Relaxed surfaces of HfY4N5 (R-3m)

Miller indices refer to the conventional cell with roughly a = 3.4 Å, c = 83.5 Å. A slab's termination, or an adsorbate's site, needn't be the most stable one. Unless it was free, the lattice is the bulk crystal's, which may come from another functional.

A (0 1 -1 20) slab (10 Hf, 50 N and 40 Y atoms), relaxed in r2SCAN:
100
Lattice="3.3991 0 0 0 34.0701 0 0 0 25.2941" pbc="T T F"
N 0 0.331 7.724
Y 1.7 2.005 7.735
Y 1.7 29.106 7.711
N 0 30.886 7.725
Y 1.7 32.589 7.685
N 0 3.839 7.845
Y 1.7 22.176 7.82
N 0 23.891 7.827
Y 1.7 25.637 7.765
N 0 27.385 7.772
Y 1.7 5.461 7.925
N 0 16.874 7.924
Y 1.7 18.717 7.874
N 0 20.393 7.875
N 0 13.296 8.048
Y 1.7 15.253 7.951
N 0 7.237 8.151
N 0 10.265 8.193
Hf 1.7 8.721 8.321
Hf 1.7 11.849 8.252
N 1.7 32.61 10.046
Y 0 0.25 10.076
N 1.7 2.021 10.081
N 1.7 25.67 10.133
Y 0 27.4 10.13
N 1.7 29.141 10.081
Y 0 30.858 10.077
Y 0 3.69 10.191
N 1.7 18.727 10.227
Y 0 20.481 10.246
N 1.7 22.198 10.183
Y 0 23.939 10.189
N 1.7 5.507 10.31
N 1.7 11.796 10.333
N 1.7 15.263 10.282
Y 0 17.037 10.309
Hf 0 7.022 10.414
N 1.7 8.634 10.412
Y 0 13.626 10.421
Hf 0 10.213 10.484
N 0 0.284 12.507
Y 1.7 1.971 12.514
N 0 30.901 12.549
Y 1.7 32.593 12.49
N 0 3.774 12.577
Hf 1.7 5.317 12.627
N 0 6.94 12.647
N 0 23.975 12.647
Y 1.7 25.703 12.617
N 0 27.442 12.597
Y 1.7 29.155 12.556
Hf 1.7 8.562 12.667
N 0 10.105 12.717
N 0 17.048 12.746
Y 1.7 18.794 12.738
N 0 20.508 12.697
Y 1.7 22.246 12.677
Y 1.7 11.909 12.78
N 0 13.595 12.787
Y 1.7 15.357 12.805
Hf 0 3.666 14.81
Y 0 0.254 14.873
N 1.7 5.245 14.882
Hf 0 6.857 14.88
N 1.7 2.083 14.961
N 1.7 8.373 14.984
Y 0 27.468 15.048
Y 0 30.913 14.985
N 1.7 32.686 15.012
Y 0 10.189 15.103
Y 0 24.011 15.105
N 1.7 25.751 15.111
N 1.7 29.222 15.067
N 1.7 11.859 15.213
Y 0 13.629 15.218
N 1.7 15.339 15.248
Y 0 17.091 15.217
N 1.7 18.809 15.213
Y 0 20.55 15.164
N 1.7 22.279 15.161
Hf 1.7 2.03 17.042
Hf 1.7 5.158 16.974
N 0 3.614 17.101
N 0 6.642 17.143
N 0 0.583 17.246
Y 1.7 32.696 17.343
Y 1.7 8.418 17.369
N 0 10.041 17.449
N 0 27.556 17.419
Y 1.7 29.233 17.42
N 0 31.076 17.37
N 0 20.564 17.522
Y 1.7 22.312 17.529
N 0 24.058 17.467
Y 1.7 25.773 17.474
Y 1.7 11.874 17.559
N 0 13.548 17.57
Y 1.7 15.36 17.609
N 0 17.064 17.569
Y 1.7 18.843 17.583
